Relaxed point defects in Ba2LaBiO6 (P21/c)

Each is one defect in a periodic cell, named by the atoms that it adds and removes. Nearby atoms may have rearranged, and its site needn't be the most stable one. Unless it was free, the lattice is the bulk crystal's, which may come from another functional.

One O vacancy (Ba16Bi8La8O47, charge +2), loosely relaxed in r2SCAN:
79
Lattice="-6.2058 6.2196 8.7636 6.2058 6.2196 -8.7636 -6.2759 6.2196 -8.8061" pbc="T T T"
O 1.224 10.918 -13.808
La -3.171 9.329 -13.184
La -3.179 15.546 -13.173
O -1.618 11.168 -13.067
Ba -3.182 12.523 -10.953
O -3.588 9.269 -10.868
Ba -0.065 9.332 -10.908
O -3.602 15.45 -10.861
O 2.688 9.25 -10.84
O -1.783 10.916 -9.178
O -1.599 7.945 -9.089
Bi -3.157 9.34 -8.791
La -6.261 12.447 -8.796
Bi -3.156 15.541 -8.793
Bi 3.086 9.314 -8.749
O 1.718 7.722 -8.47
O -4.711 10.733 -8.498
O 1.5 10.683 -8.457
O -4.47 13.921 -8.462
O -4.539 7.743 -8.444
O -4.772 16.905 -8.444
Ba -3.093 6.119 -6.691
O -2.708 9.436 -6.722
Ba 2.876 6.094 -6.594
Ba 0.019 9.243 -6.563
Ba -6.262 9.426 -6.624
Ba -3.178 12.35 -6.589
Ba -6.253 15.324 -6.641
O -0.356 6.285 -6.462
O -6.681 12.433 -6.474
O -0.452 12.505 -6.457
O -4.787 7.581 -5.052
O 1.316 4.61 -4.697
O 1.57 7.57 -4.655
O 1.311 10.834 -4.68
O -4.898 10.851 -4.69
O -4.689 13.831 -4.732
La -3.156 3.132 -4.416
Bi -0.035 6.214 -4.375
La -3.153 9.312 -4.413
Bi -6.256 12.449 -4.396
Bi -0.037 12.438 -4.385
Bi -6.182 6.231 -4.292
O -7.533 7.816 -4.212
O -1.634 4.866 -4.082
O -1.383 7.815 -4.071
O -7.833 11.07 -4.078
O -1.612 11.063 -4.056
O -7.597 14.056 -4.093
O -5.655 6.094 -2.335
O 0.374 6.144 -2.303
O -5.832 12.418 -2.326
Ba -9.315 12.554 -2.253
Ba -0.058 3.211 -2.204
Ba -0.054 9.409 -2.235
Ba -6.301 9.506 -2.188
Ba -3.102 12.532 -2.189
Ba -2.959 6.317 -2.087
O -3.554 9.253 -2.083
O -7.755 7.974 -0.387
O -8.059 10.951 -0.37
O -1.744 4.683 -0.285
O -1.501 7.999 -0.299
O -1.518 1.712 -0.196
O -1.788 10.976 -0.244
La -6.24 6.218 -0.001
Bi -3.123 9.332 0
La -6.268 12.43 -0.023
O -4.43 7.699 0.323
O -4.737 10.675 0.298
O -8.901 9.384 2.039
O -2.725 3.178 2.091
O -2.712 9.413 2.075
Ba -3.17 6.104 2.197
Ba -6.182 9.204 2.199
O -4.641 7.575 4.09
O -7.585 7.826 4.71
O -5.792 6.162 6.475
La -6.172 6.218 8.674

One O vacancy (Ba16Bi8La8O47, charge +1, atomic moments summing to 0.8 μB), loosely relaxed in r2SCAN:
79
Lattice="-6.2058 6.2196 8.7636 6.2058 6.2196 -8.7636 -6.2759 6.2196 -8.8061" pbc="T T T"
O 1.28 10.78 -13.667
La -3.182 15.557 -13.171
O -1.729 11.098 -12.87
Ba -0.08 9.41 -10.987
Ba -3.139 12.563 -10.989
O -3.649 9.203 -10.849
O 2.683 9.212 -10.835
O -3.644 15.511 -10.844
O -1.81 10.924 -9.199
O -1.584 7.963 -9.123
Bi -3.161 9.331 -8.792
Bi 3.089 9.316 -8.754
La -6.264 12.441 -8.819
La -0.041 12.435 -8.823
Bi -3.165 15.556 -8.784
O -4.731 10.71 -8.472
O 1.495 10.683 -8.479
O -4.52 7.727 -8.382
O 1.747 7.708 -8.429
O -4.496 13.944 -8.448
O -4.766 16.926 -8.391
O -2.668 9.463 -6.737
Ba -3.115 6.099 -6.619
Ba 2.895 6.07 -6.579
Ba 0.031 9.238 -6.583
Ba -6.234 9.395 -6.591
Ba -3.167 12.347 -6.615
Ba -6.231 15.321 -6.608
O -0.384 6.304 -6.47
O -6.692 12.431 -6.488
O -0.446 12.501 -6.488
O -4.661 7.629 -4.933
O -4.664 13.787 -4.756
O 1.282 4.584 -4.735
O 1.587 7.552 -4.68
O -4.908 10.839 -4.712
O 1.293 10.821 -4.701
La 3.086 3.096 -4.363
Bi -6.255 6.231 -4.433
Bi -0.029 6.213 -4.384
La -3.134 9.326 -4.422
Bi -6.25 12.441 -4.406
Bi -0.029 12.434 -4.405
La -3.145 15.546 -4.413
O -1.643 4.884 -4.079
O -1.348 7.832 -4.061
O -7.594 7.902 -4.054
O -7.847 11.094 -4.078
O -7.579 14.058 -4.103
O -1.61 11.091 -4.045
O -5.739 6.127 -2.413
O 0.406 6.132 -2.318
O -5.815 12.398 -2.336
Ba -0.078 3.229 -2.212
Ba -3.037 6.332 -2.152
Ba -0.07 9.422 -2.222
Ba -6.287 9.467 -2.22
Ba -9.308 12.548 -2.24
Ba -3.098 12.528 -2.187
O -3.526 9.297 -2.076
O -7.776 7.976 -0.386
O -8.048 10.953 -0.362
O -1.768 4.701 -0.333
O -1.511 7.989 -0.312
O -1.5 1.729 -0.209
O -1.772 10.981 -0.232
Bi -3.114 9.338 0.004
La -6.264 12.445 -0.038
O -4.444 7.711 0.29
O -4.718 10.693 0.325
O -8.878 9.367 2.036
O -2.698 3.205 2.08
O -2.698 9.398 2.078
Ba -3.173 6.106 2.167
Ba -6.182 9.185 2.176
O -4.628 7.543 4.06
O -7.549 7.828 4.71
O -5.78 6.153 6.471
La -6.159 6.229 8.679

One Ba vacancy (Ba15Bi8La8O48, charge -2), relaxed in r2SCAN:
79
Lattice="-6.2058 6.2196 8.7636 6.2058 6.2196 -8.7636 -6.2759 6.2196 -8.8061" pbc="T T T"
La -0.07 12.437 -17.566
O -0.507 12.528 -15.271
O 1.322 10.832 -13.549
La -3.189 9.397 -13.115
La -3.177 15.42 -13.103
O -1.518 10.972 -13.013
Ba -0.106 9.457 -10.99
O -3.647 9.114 -10.842
O 2.645 9.271 -10.837
O -3.623 15.692 -10.829
O -1.574 7.928 -9.144
O -1.703 10.794 -8.978
La -0.123 12.449 -8.871
La -6.159 12.46 -8.857
Bi -3.161 9.298 -8.795
O 1.775 7.705 -8.465
O 1.494 10.705 -8.456
O -4.497 7.691 -8.431
O -4.757 10.637 -8.419
O -4.769 16.915 -8.413
O -4.493 14.008 -8.328
O -2.736 9.341 -6.706
Ba -3.18 6.093 -6.614
Ba 3.042 6.089 -6.576
Ba -6.254 9.2 -6.58
Ba -0.002 9.259 -6.615
Ba -3.188 12.296 -6.627
Ba -6.263 15.467 -6.555
O -0.479 6.295 -6.488
O -6.702 12.522 -6.508
O -0.458 12.502 -6.479
O 1.258 4.585 -4.758
O 1.512 7.601 -4.84
O -4.943 10.814 -4.768
O -4.602 7.528 -4.75
O 1.315 10.793 -4.714
O -4.656 13.764 -4.72
Bi -6.238 6.217 -4.428
Bi -0.03 6.23 -4.416
La -3.149 9.317 -4.409
Bi -6.28 12.427 -4.431
O -7.425 7.945 -4.204
O -1.658 4.888 -4.133
O -1.339 7.878 -4.095
O -7.881 11.067 -4.119
O -1.634 11.111 -4.087
O -7.596 14.049 -4.072
O -5.746 6.12 -2.372
O -5.806 12.324 -2.359
O 0.19 6.15 -2.337
Ba -0.052 3.267 -2.207
Ba -3.019 6.327 -2.182
Ba -6.299 9.449 -2.224
Ba -0.061 9.443 -2.214
Ba -9.346 12.498 -2.229
Ba -3.082 12.566 -2.198
O -3.568 9.245 -2.076
O -1.516 1.779 -0.349
O -1.762 4.734 -0.302
O -1.489 7.997 -0.32
O -8.063 11.007 -0.332
O -1.823 10.953 -0.336
O -7.637 8.148 -0.217
Bi -3.116 3.128 0.007
Bi -3.125 9.304 0.003
Bi -9.36 9.351 -0.01
La -6.246 12.437 -0.026
O -4.433 7.664 0.305
O -4.734 10.654 0.305
O -2.702 3.163 2.091
O -8.897 9.444 2.064
O -2.721 9.399 2.081
Ba -3.154 6.076 2.179
Ba -6.195 9.182 2.163
O -4.6 7.56 4.05
Bi -6.208 6.214 4.357
La -9.344 9.329 4.351
O -7.522 7.846 4.711
O -5.805 6.11 6.439

One La vacancy (Ba16Bi8La7O48, charge -3), loosely relaxed in r2SCAN:
79
Lattice="-6.2058 6.2196 8.7636 6.2058 6.2196 -8.7636 -6.2759 6.2196 -8.8061" pbc="T T T"
O -0.398 12.42 -15.179
O 1.257 10.759 -13.468
La -3.169 9.329 -13.189
O -1.647 11.08 -12.783
Ba -0.073 9.421 -11.023
Ba -3.16 12.556 -11.019
O -3.584 9.26 -10.877
O -3.608 15.439 -10.898
O 2.64 9.289 -10.835
O -1.858 11 -9.171
O -1.46 8.058 -9.114
Bi -3.121 9.347 -8.792
Bi -3.146 15.521 -8.821
O -4.726 16.83 -8.567
O -4.366 7.721 -8.518
O -4.778 10.653 -8.477
O -4.426 13.852 -8.506
O 1.761 7.705 -8.417
O 1.444 10.651 -8.399
Ba -3.405 6.029 -6.754
Ba 3.284 6.102 -6.77
Ba -6.216 8.878 -6.839
O -2.658 9.485 -6.715
Ba -6.254 15.622 -6.71
Ba -3.252 12.302 -6.581
O -0.552 6.299 -6.466
Ba 0.027 9.144 -6.54
O -0.524 12.537 -6.479
O -6.714 12.606 -6.481
O 1.296 4.579 -4.759
O 1.644 7.503 -4.782
O -5.01 10.758 -4.794
O 1.284 10.813 -4.753
O -4.581 7.503 -4.723
O -4.644 13.772 -4.739
Bi -6.24 6.201 -4.382
Bi -0.008 6.216 -4.402
La -3.135 9.329 -4.404
Bi -6.265 12.44 -4.407
O -1.632 4.886 -4.071
O -7.557 7.846 -4.053
O -1.693 11.156 -4.084
O -1.262 7.899 -4.016
O -7.917 11.153 -4.026
O -7.569 14.076 -4.047
O -5.748 6.122 -2.327
O 0.439 6.052 -2.327
Ba -6.303 9.513 -2.264
O -5.72 12.357 -2.343
Ba -3.021 6.356 -2.226
Ba -0.018 3.028 -2.091
O -3.616 9.174 -2.093
Ba -2.867 12.628 -2.058
Ba -0.06 9.784 -1.972
Ba -9.554 12.554 -2.036
O -7.722 8.002 -0.41
O -8.034 10.95 -0.391
O -1.853 4.808 -0.299
O -1.496 8.005 -0.333
O -1.91 10.938 -0.29
O -1.549 1.826 -0.239
Bi -3.128 3.137 0.013
La -6.24 6.219 -0.021
La 0 6.218 -0.002
Bi -3.153 9.311 -0.015
La -6.241 12.438 -0.023
O -4.813 10.601 0.307
O -4.416 7.658 0.363
O -8.915 9.367 2.028
O -2.67 3.218 2.091
O -2.689 9.394 2.069
Ba -3.114 6.101 2.209
Ba -6.204 9.237 2.212
O -4.627 7.578 3.977
Bi -6.241 6.236 4.34
La -3.101 3.109 4.381
La -9.343 9.328 4.36
O -7.53 7.9 4.66
O -5.873 6.243 6.373

One La vacancy (Ba16Bi8La7O48, charge -2, atomic moments summing to 0.9 μB), relaxed in r2SCAN:
79
Lattice="-6.2058 6.2196 8.7636 6.2058 6.2196 -8.7636 -6.2759 6.2196 -8.8061" pbc="T T T"
O -0.386 12.412 -15.182
O 1.255 10.762 -13.493
O -1.64 11.08 -12.793
Ba -0.069 9.412 -11.021
Ba -3.17 12.56 -11.021
O -3.59 9.25 -10.877
O -3.604 15.452 -10.898
O 2.651 9.292 -10.837
O -1.863 11.007 -9.179
O -1.459 8.06 -9.112
La -0.033 6.22 -8.787
Bi -3.11 9.353 -8.795
Bi -3.14 15.517 -8.823
O -4.73 16.826 -8.566
O -4.363 7.723 -8.528
O -4.782 10.641 -8.487
O -4.419 13.848 -8.519
O 1.768 7.701 -8.426
O 1.438 10.65 -8.398
Ba -3.393 6.032 -6.754
Ba 3.268 6.109 -6.76
Ba -6.206 8.894 -6.827
O -2.666 9.484 -6.718
Ba -6.249 15.593 -6.718
Ba -3.258 12.304 -6.581
O -0.546 6.303 -6.468
Ba 0.029 9.139 -6.538
O -0.53 12.542 -6.481
O -6.701 12.603 -6.482
O 1.298 4.581 -4.751
O 1.644 7.503 -4.773
O -5.008 10.76 -4.794
O -4.583 7.503 -4.725
O 1.283 10.815 -4.735
O -4.643 13.774 -4.726
Bi -6.235 6.207 -4.372
Bi -0.01 6.217 -4.404
La -3.137 9.329 -4.403
La 3.103 9.328 -4.383
Bi -6.265 12.439 -4.404
Bi -0.039 12.452 -4.436
O -1.633 4.884 -4.083
O -7.559 7.841 -4.07
O -1.69 11.155 -4.08
O -7.572 14.076 -4.057
O -1.264 7.899 -4.016
O -7.919 11.153 -4.036
O -5.744 6.114 -2.325
O 0.426 6.053 -2.326
Ba -6.301 9.518 -2.272
O -5.727 12.353 -2.341
Ba -3.015 6.356 -2.228
Ba -0.019 3.057 -2.091
O -3.608 9.175 -2.089
Ba -2.883 12.627 -2.053
Ba -0.068 9.763 -1.976
Ba -9.539 12.553 -2.049
O -7.713 8.006 -0.411
O -8.04 10.955 -0.383
O -1.856 4.81 -0.288
O -1.493 8.015 -0.321
O -1.913 10.936 -0.279
O -1.543 1.833 -0.24
Bi -3.135 3.14 0.014
La -6.24 6.219 -0.021
La 0.002 6.219 -0.002
Bi -3.162 9.304 -0.013
O -4.815 10.596 0.305
O -4.411 7.652 0.371
O -8.923 9.366 2.028
O -2.671 3.206 2.09
O -2.681 9.407 2.069
Ba -3.107 6.098 2.214
Ba -6.205 9.242 2.217
O -4.634 7.577 3.986
La -9.343 9.328 4.359
La -3.102 9.328 4.381
O -7.531 7.895 4.686
O -5.887 6.247 6.375

One Bi vacancy (Ba16Bi7La8O48, charge -5), loosely relaxed in r2SCAN:
79
Lattice="-6.2058 6.2196 8.7636 6.2058 6.2196 -8.7636 -6.2759 6.2196 -8.8061" pbc="T T T"
O -0.41 12.301 -15.569
O 1.422 10.539 -13.387
O -2 11.03 -12.921
Ba -0.102 9.969 -11.31
Ba -2.887 12.699 -11.205
O -3.584 15.594 -10.878
O -3.704 9.035 -10.831
O 2.579 9.236 -10.812
O -1.957 11.014 -9.258
O -1.47 8.063 -9.088
La -0.025 6.217 -8.783
Bi -3.154 9.33 -8.797
La -0.092 12.402 -8.649
O -4.496 13.932 -8.565
O -4.839 10.597 -8.505
O -4.751 16.869 -8.475
O 1.837 7.646 -8.392
O 1.467 10.649 -8.38
O -4.352 7.647 -8.335
O -2.606 9.626 -6.762
Ba 0.019 9.042 -6.656
Ba -3.357 12.33 -6.699
O -0.512 6.224 -6.458
O -6.582 12.695 -6.495
Ba -6.279 15.783 -6.471
Ba -3.425 5.963 -6.383
Ba 3.343 6.076 -6.395
O -0.761 12.725 -6.361
Ba -6.215 8.69 -6.288
O 1.128 10.778 -5.016
O 1.646 7.485 -4.753
O -5.103 10.694 -4.759
O -4.314 7.635 -4.671
O 1.15 4.467 -4.648
O -4.433 13.514 -4.549
Bi -0.018 6.219 -4.393
La -3.087 9.411 -4.437
Bi -6.258 12.439 -4.414
La -3.062 15.438 -4.365
O -8.084 11.363 -4.282
O -7.734 8.117 -4.209
O -1.183 7.971 -4.139
O -7.413 14.184 -4.073
O -1.68 4.951 -4.034
O -1.632 11.194 -3.872
Ba -3.366 6.371 -2.394
Ba -6.24 9.088 -2.361
O 0.479 6.213 -2.328
O -5.933 12.182 -2.334
Ba -0.05 9.415 -2.164
Ba -0.053 3.396 -2.131
O -3.539 9.202 -2.078
Ba -9.155 12.552 -2.13
Ba -3.181 12.562 -2.112
O -5.891 6.357 -2.023
O -1.501 1.793 -0.408
O -1.873 4.794 -0.396
O -7.764 8.008 -0.355
O -1.752 10.905 -0.438
O -1.545 7.956 -0.303
O -8.021 10.948 -0.264
Bi -3.12 3.11 -0.011
La -0.011 6.223 -0.005
Bi -9.36 9.329 -0.033
Bi -3.119 9.33 -0.011
O -4.695 10.703 0.28
O -4.488 7.755 0.414
O -2.615 3.206 2.026
O -8.934 9.285 2.048
Ba -3.057 6.098 2.089
Ba -6.194 9.244 2.139
O -2.702 9.46 2.056
O -4.606 7.468 3.849
La -3.177 3.218 4.341
Bi -6.222 6.22 4.37
La -3.148 9.249 4.416
O -7.365 7.881 4.992
O -5.476 5.934 6.336
La -6.149 6.258 8.626

One Bi vacancy (Ba16Bi7La8O48, charge -4, atomic moments summing to 0.9 μB), loosely relaxed in r2SCAN:
79
Lattice="-6.2058 6.2196 8.7636 6.2058 6.2196 -8.7636 -6.2759 6.2196 -8.8061" pbc="T T T"
O -0.393 12.316 -15.53
O 1.413 10.571 -13.375
O -1.951 11.019 -12.942
Ba -0.095 9.884 -11.266
Ba -2.905 12.695 -11.199
O -3.579 15.604 -10.879
O -3.69 9.062 -10.837
O 2.581 9.22 -10.812
O -1.952 11.02 -9.244
O -1.465 8.075 -9.103
La -0.029 6.223 -8.783
Bi -3.154 9.33 -8.797
La -0.092 12.421 -8.666
O -4.478 13.915 -8.584
O -4.844 10.584 -8.489
O -4.762 16.856 -8.455
O 1.836 7.652 -8.382
O 1.46 10.657 -8.404
O -4.357 7.64 -8.348
O -2.621 9.597 -6.755
Ba -3.346 12.33 -6.691
Ba 0.022 9.069 -6.647
O -0.52 6.236 -6.457
O -6.583 12.684 -6.496
Ba -3.407 5.965 -6.389
Ba 3.291 6.086 -6.416
O -0.706 12.695 -6.392
Ba -6.273 15.737 -6.448
Ba -6.216 8.777 -6.33
O 1.162 10.794 -4.978
O 1.63 7.504 -4.755
O 1.176 4.49 -4.67
O -5.089 10.699 -4.75
O -4.362 7.643 -4.648
O -4.451 13.537 -4.559
Bi -0.018 6.219 -4.394
La -3.091 9.396 -4.431
Bi -6.257 12.439 -4.414
La -3.08 15.456 -4.366
O -8.063 11.34 -4.271
O -7.725 8.087 -4.222
O -1.212 7.949 -4.118
O -7.426 14.178 -4.08
O -1.666 4.935 -4.031
O -1.636 11.175 -3.921
Ba -3.319 6.359 -2.371
Ba -6.242 9.136 -2.385
O 0.484 6.204 -2.331
O -5.931 12.194 -2.333
Ba -0.044 9.396 -2.157
Ba -0.055 3.372 -2.14
O -5.91 6.344 -2.063
O -3.541 9.219 -2.079
Ba -9.165 12.551 -2.138
Ba -3.179 12.557 -2.119
O -1.493 1.784 -0.383
O -1.87 4.789 -0.407
O -7.752 8.023 -0.375
O -1.747 10.907 -0.418
O -1.556 7.945 -0.318
O -8.038 10.964 -0.244
Bi -3.12 3.11 -0.012
La -0.005 6.217 -0.005
Bi -9.36 9.33 -0.033
Bi -3.119 9.33 -0.012
O -4.685 10.714 0.295
O -4.491 7.753 0.395
O -2.615 3.221 2.024
O -8.937 9.275 2.049
Ba -3.06 6.102 2.096
Ba -6.198 9.261 2.132
O -2.698 9.443 2.055
O -4.604 7.483 3.898
La -3.161 3.204 4.342
Bi -6.224 6.22 4.37
La -3.148 9.262 4.408
O -7.403 7.866 4.955
O -5.532 5.964 6.368
La -6.148 6.239 8.642

One interstitial O atom (Ba16Bi8La8O49, charge -2), loosely relaxed in r2SCAN:
81
Lattice="-6.2058 6.2196 8.7636 6.2058 6.2196 -8.7636 -6.2759 6.2196 -8.8061" pbc="T T T"
O -0.39 12.617 -15.231
O 1.273 10.845 -13.485
O -1.644 11.138 -12.875
Ba -0.128 9.474 -10.98
O -3.516 9.295 -10.908
O -3.622 15.568 -10.851
O 2.596 9.298 -10.828
Ba -3.109 12.42 -10.839
O 4.422 7.76 -9.101
O -1.68 10.887 -9.1
O -1.286 8.245 -9.026
La -0.111 6.31 -8.769
La -6.024 6.519 -8.776
Bi -3.26 9.239 -8.79
Bi 3.078 9.326 -8.758
La -6.227 12.389 -8.793
La -0.047 12.434 -8.771
O -3.638 7.093 -8.71
O -5.454 8.832 -8.663
O -4.293 11.18 -8.63
O 1.582 10.787 -8.414
O -4.626 14.09 -8.423
O -4.738 16.942 -8.42
O 1.659 7.814 -8.343
Ba 3.149 6.217 -6.698
Ba -0.044 9.289 -6.671
O -2.842 9.371 -6.705
Ba -3.151 12.433 -6.65
Ba -6.22 15.541 -6.64
Ba -3.171 6.071 -6.451
O -6.683 12.401 -6.477
O -0.492 6.265 -6.443
Ba -6.277 9.406 -6.362
O -0.443 12.502 -6.444
O 1.59 7.565 -4.78
O -4.719 13.884 -4.792
O 1.267 4.592 -4.715
O 1.411 10.914 -4.714
O -4.62 7.608 -4.601
O -4.789 10.95 -4.644
La -3.142 3.114 -4.353
La 3.102 3.158 -4.39
Bi -0.006 6.246 -4.383
Bi -6.241 6.262 -4.387
La 3.074 9.301 -4.353
La -3.083 9.362 -4.399
Bi -6.233 12.475 -4.402
O -1.658 4.93 -4.057
O -7.548 7.889 -4.065
O -7.728 10.987 -4.117
O -7.645 14.019 -4.131
O -1.309 7.872 -4.021
O -1.518 11.074 -4.015
O -5.8 6.191 -2.319
O 0.437 6.16 -2.319
Ba -9.263 12.481 -2.301
O -5.842 12.453 -2.325
Ba -0.058 3.228 -2.223
Ba -3.069 6.354 -2.153
Ba -6.255 9.417 -2.178
O -3.508 9.365 -2.072
Ba -0.049 9.515 -2.085
Ba -3.068 12.467 -2.132
O -1.762 4.686 -0.369
O -7.866 10.789 -0.39
O -7.895 7.88 -0.313
O -1.566 7.923 -0.3
O -1.638 10.932 -0.286
Bi -9.378 9.364 -0.008
Bi -3.074 9.395 0.005
O -4.511 7.849 0.303
O -4.611 10.833 0.297
O -2.669 3.194 2.086
Ba -6.171 9.303 2.142
O -8.89 9.404 2.072
O -2.661 9.424 2.076
Ba -3.149 6.16 2.155
O -4.644 7.644 3.987
Bi -6.189 6.255 4.383
O -7.582 7.819 4.709
O -5.714 6.248 6.446

One interstitial O atom (Ba16Bi8La8O49, charge -1, atomic moments summing to 0.9 μB), loosely relaxed in r2SCAN:
81
Lattice="-6.2058 6.2196 8.7636 6.2058 6.2196 -8.7636 -6.2759 6.2196 -8.8061" pbc="T T T"
O -0.436 12.602 -15.225
O 1.272 10.846 -13.491
La -3.193 15.538 -13.153
O -1.65 11.151 -12.847
Ba -0.106 9.47 -10.992
O -3.527 9.3 -10.894
Ba -3.114 12.482 -10.856
O 2.602 9.329 -10.825
O -3.607 15.536 -10.844
O 4.434 7.778 -9.136
O -1.399 8.139 -9.098
O -1.658 10.888 -9.111
La -0.059 6.293 -8.767
La -6.157 6.382 -8.779
Bi -3.171 9.333 -8.809
La -6.233 12.431 -8.798
O -3.852 7.21 -8.679
O -5.36 8.67 -8.659
O -4.351 11.113 -8.614
O -4.566 14.054 -8.418
O -4.753 16.924 -8.417
O 1.65 7.842 -8.344
Ba 3.109 6.209 -6.654
O -2.813 9.374 -6.728
Ba -0.01 9.294 -6.634
Ba -3.151 12.433 -6.623
Ba -6.209 15.51 -6.617
Ba -3.161 6.067 -6.465
O -6.67 12.415 -6.477
O -0.475 6.293 -6.445
Ba -6.281 9.387 -6.365
O -0.44 12.513 -6.448
O -4.699 13.87 -4.773
O 1.28 4.602 -4.716
O 1.597 7.573 -4.749
O -4.81 10.929 -4.652
O 1.386 10.892 -4.728
O -4.617 7.597 -4.642
La -3.137 3.121 -4.352
La 3.11 3.167 -4.393
Bi -0.004 6.248 -4.382
Bi -6.242 6.264 -4.387
La -3.093 9.352 -4.398
Bi -6.233 12.476 -4.4
O -1.649 4.928 -4.067
O -7.533 7.907 -4.065
O -7.753 11.02 -4.111
O -7.626 14.042 -4.133
O -1.311 7.874 -4.033
O -1.535 11.075 -4.037
O -5.789 6.194 -2.32
O 0.438 6.176 -2.318
O -5.832 12.449 -2.327
Ba -9.26 12.534 -2.286
Ba -0.046 3.213 -2.235
Ba -3.062 6.334 -2.154
Ba -6.269 9.446 -2.179
Ba -3.078 12.474 -2.171
O -3.529 9.335 -2.072
Ba -0.044 9.483 -2.125
O -1.684 4.641 -0.356
O -7.955 10.903 -0.37
O -7.828 7.946 -0.315
O -1.56 7.931 -0.304
O -1.668 10.927 -0.328
Bi -3.116 3.116 0.006
La -6.222 6.24 -0.008
Bi -9.369 9.373 -0.004
Bi -3.08 9.385 0.001
O -4.485 7.832 0.34
O -4.628 10.805 0.301
O -4.591 4.594 0.353
O -2.66 3.181 2.087
O -8.89 9.416 2.074
O -2.648 9.445 2.071
Ba -3.138 6.161 2.181
Ba -6.173 9.281 2.172
O -4.631 7.635 4.017
Bi -6.192 6.25 4.381
O -7.572 7.828 4.705
O -5.723 6.221 6.444

One interstitial Ba atom (Ba17Bi8La8O48, charge +2), loosely relaxed in r2SCAN:
81
Lattice="-6.2058 6.2196 8.7636 6.2058 6.2196 -8.7636 -6.2759 6.2196 -8.8061" pbc="T T T"
O -0.47 12.478 -15.256
O 1.179 10.729 -13.463
La -3.131 9.349 -13.205
Bi -0.076 12.409 -13.172
O -1.71 11.147 -12.86
Ba -0.095 9.413 -10.994
O 2.632 9.158 -10.863
O -3.425 9.362 -10.905
Ba -3.14 12.51 -10.942
O -3.598 15.315 -10.867
O -1.48 8.094 -9.06
La -0.07 6.251 -8.818
Bi -3.21 9.251 -8.846
Bi 3.04 9.314 -8.786
O -4.415 7.526 -8.726
O -5.086 10.363 -8.744
O -2.088 11.085 -8.725
O -4.879 16.787 -8.592
O 1.763 7.668 -8.45
O 1.375 10.582 -8.531
O -4.375 13.829 -8.327
O -3.047 9.101 -6.732
Ba -4.258 11.446 -6.683
Ba 3.035 6.14 -6.605
Ba -3.207 6.165 -6.643
Ba -6.451 8.943 -6.614
Ba -0.05 9.227 -6.578
Ba -6.234 15.37 -6.624
O -0.436 6.176 -6.478
O -6.708 12.393 -6.507
Ba -2.178 13.446 -6.547
O 1.55 7.591 -4.778
O -4.531 13.593 -4.845
O 1.331 4.634 -4.631
O -4.608 7.45 -4.632
O 1.209 10.696 -4.581
O -5.228 10.582 -4.535
O -1.755 11.272 -4.528
Bi -0.023 6.248 -4.398
La -3.15 9.292 -4.378
La 3.087 9.324 -4.367
Bi -6.33 12.435 -4.379
La -3.18 3.226 -4.323
O -7.556 7.866 -4.157
O -7.457 14.182 -4.209
O -1.35 7.875 -4.137
O -8.018 11.219 -4.069
O -1.623 4.911 -4.006
O -5.898 6.083 -2.334
O 0.417 6.278 -2.328
O -5.838 12.484 -2.347
Ba -3.094 12.543 -2.255
Ba -0.01 3.195 -2.229
Ba -3.161 6.399 -2.231
Ba -0.026 9.413 -2.237
Ba -6.301 9.462 -2.225
Ba -9.429 12.583 -2.23
O -3.501 9.326 -2.134
O -8.106 10.995 -0.46
O -1.941 4.792 -0.381
O -1.509 1.8 -0.262
O -1.475 8.06 -0.324
O -1.877 10.993 -0.32
O -7.681 8.077 -0.21
La -6.197 6.187 -0.086
La -0.147 6.231 -0.111
Bi -3.136 9.348 -0.058
Bi -9.39 9.373 -0.069
La -0.053 12.386 -0.015
O -4.39 7.665 0.111
O -4.769 10.679 0.199
O -2.84 9.379 2.033
O -8.922 9.689 2.033
O -2.771 3.208 2.062
Ba -3.225 6.101 2.17
Ba -5.976 9.497 2.181
O -6.034 6.402 2.27
Bi -6.147 6.213 4.383
O -4.473 7.489 4.359
O -7.428 7.951 4.542
O -6.014 6.057 6.447

One interstitial La atom (Ba16Bi8La9O48, charge +3), loosely relaxed in r2SCAN:
81
Lattice="-6.2058 6.2196 8.7636 6.2058 6.2196 -8.7636 -6.2759 6.2196 -8.8061" pbc="T T T"
O -0.489 12.391 -15.239
O 1.243 10.734 -13.454
La -3.132 9.349 -13.197
Bi -0.057 12.387 -13.167
La -3.167 15.509 -13.152
La 3.036 9.356 -13.088
O -1.661 11.1 -12.791
Ba -3.169 12.487 -10.954
O 2.623 9.092 -10.86
O -3.495 9.286 -10.868
Ba -0.116 9.464 -10.908
O -3.61 15.242 -10.821
O -1.531 8.091 -8.91
O -2.018 11.084 -8.893
La -0.085 6.24 -8.8
Bi -3.216 9.326 -8.81
Bi 3.038 9.286 -8.783
Bi -3.181 15.505 -8.784
O -5.09 10.509 -8.712
O -4.445 7.635 -8.511
O 1.372 10.554 -8.542
O -4.845 16.75 -8.536
O 1.749 7.652 -8.431
O -4.383 13.687 -8.241
La -4.58 11.615 -6.785
O -3.164 9.626 -6.71
Ba -3.179 6.059 -6.606
Ba 3.017 6.115 -6.607
Ba -6.425 8.857 -6.614
Ba 0.011 9.243 -6.554
Ba -6.258 15.406 -6.6
O -0.443 6.12 -6.492
O -6.757 12.387 -6.523
Ba -2.156 13.192 -6.507
O -4.531 13.475 -4.949
O 1.526 7.595 -4.785
O -4.616 7.475 -4.704
O -5.216 10.641 -4.736
O 1.338 4.627 -4.625
O 1.285 10.7 -4.53
Bi -0.039 6.229 -4.43
La -3.16 9.34 -4.393
O -1.629 11.21 -4.331
Bi -6.353 12.442 -4.333
O -7.543 7.839 -4.158
O -1.391 7.853 -4.215
O -7.41 14.208 -4.159
O -1.637 4.873 -4.052
O -8.007 11.212 -4.017
O 0.379 6.275 -2.369
O -5.835 6.124 -2.344
Ba -3.175 6.408 -2.322
Ba -0.039 9.455 -2.305
O -5.806 12.409 -2.335
Ba -0.028 3.178 -2.215
Ba -6.312 9.437 -2.195
Ba -3.074 12.513 -2.189
Ba -9.413 12.586 -2.156
O -3.556 9.417 -2.138
O -1.973 4.774 -0.433
O -1.503 8.123 -0.43
O -8.105 10.934 -0.392
O -1.866 11.013 -0.29
O -1.498 1.779 -0.239
La -0.285 6.286 -0.238
O -7.681 8.016 -0.169
La -6.149 6.195 -0.099
Bi -3.153 9.377 -0.054
La -0.02 12.366 0.014
O -4.383 7.683 0.101
O -4.77 10.697 0.251
O -2.799 9.347 2.035
O -2.777 3.203 2.07
O -8.919 9.519 2.068
Ba -3.237 6.07 2.181
Ba -6.038 9.458 2.192
O -6.005 6.312 2.297
O -4.408 7.468 4.35
Bi -6.075 6.211 4.432
O -7.392 7.915 4.511
O -5.897 6.131 6.501
